Relaxed surfaces of W3V2O14 (P1)

Miller indices refer to the conventional cell with roughly a = 5.4 Å, b = 5.4 Å, c = 10.7 Å, alpha = 104.7°, beta = 90.0°, gamma = 120.0°. A slab's termination, or an adsorbate's site, needn't be the most stable one. Unless it was free, the lattice is the bulk crystal's, which may come from another functional.

A (001) slab (28 O, 4 V and 6 W atoms), relaxed in r2SCAN+rVV10 with the first 24 atoms held:
38
Lattice="5.3948 0 0 -2.6428 4.7373 0 0 0 35.7495" pbc="T T F"
O -0.192 4.69 11.704
O 1.143 2.334 11.971
W 2.727 1.668 12.788
O 4.114 0.681 13.625
O 2.839 3.049 13.943
O 1.404 0.699 14.026
W -0.03 0.086 14.945
O 1.194 3.991 15.836
O -0.267 1.585 15.969
O -1.613 4.025 16.288
V -0.103 3.221 16.66
O 2.522 1.596 17.514
O 0.1 3.172 18.235
V 2.744 1.557 19.088
O 4.212 0.677 19.455
O 2.827 3.134 19.767
O 1.434 0.691 19.935
W 5.359 0.037 20.816
O 1.087 3.902 21.665
O -0.286 1.509 21.849
O -1.593 3.89 22.115
W -0.01 3.224 22.932
O 1.377 2.237 23.77
O 0.102 4.605 24.088
O 5.217 0.089 7.408
V -2.54 4.736 8.95
O -1.074 3.817 9.283
O 0.21 1.573 9.643
O 1.536 3.877 9.803
W 0.065 3.22 10.671
O 3.818 2.34 11.515
O 4.053 2.266 24.2
W 2.618 1.638 25.1
O 1.064 0.759 25.909
O 2.309 3.109 26.141
O 3.649 0.855 26.472
V 5.177 0.028 26.792
O 0.107 0.003 28.328

A (001) slab (42 O, 6 V and 9 W atoms), relaxed in r2SCAN+rVV10 with the first 21 atoms held:
57
Lattice="5.3948 0 0 -2.6428 4.7373 0 0 0 45.894" pbc="T T F"
O 2.522 1.596 17.514
O 0.1 3.172 18.235
V 2.744 1.557 19.088
O 4.212 0.677 19.455
O 2.827 3.134 19.767
O 1.434 0.691 19.935
W 5.359 0.037 20.816
O 1.087 3.902 21.665
O -0.286 1.509 21.849
O -1.593 3.89 22.115
W -0.01 3.224 22.932
O 1.377 2.237 23.77
O 0.102 4.605 24.088
O 4.062 2.255 24.171
W 2.628 1.642 25.089
O 1.1 0.81 25.981
O 2.391 3.141 26.113
O 3.688 0.843 26.433
V 5.198 0.04 26.804
O -0.214 3.152 27.659
O -2.636 4.728 28.38
O 5.038 0.161 7.534
V 2.701 4.639 9.051
O -1.142 3.758 9.282
O 1.468 3.576 9.764
O 0.006 1.385 9.909
W -0.1 3.196 10.697
O -0.139 4.736 11.617
O 3.787 2.445 11.66
O 1.127 2.357 12.098
W 2.597 1.682 12.889
O 4.221 0.656 13.585
O 1.524 0.535 14.017
O 2.804 2.969 14.116
W 5.324 0.124 14.938
O -0.137 1.7 15.849
O 1.221 4.163 15.914
O -1.6 4.078 16.351
V -0.102 3.302 16.666
V 0.039 3.133 29.226
O 1.473 2.253 29.545
O 2.801 0.021 29.882
O -1.305 2.35 30.122
W 2.664 1.567 30.952
O 0.954 0.701 31.704
O 2.212 3.13 31.931
O 3.646 0.82 32.29
W 2.713 4.662 32.982
O -1.355 3.752 33.782
O 0.066 1.392 34.153
O 1.32 3.807 34.314
W -0.045 3.03 35.182
O 3.704 2.186 35.892
O -0.514 4.54 36.174
O 0.936 2.349 36.585
V 2.468 1.429 36.81
O 2.884 1.352 38.321
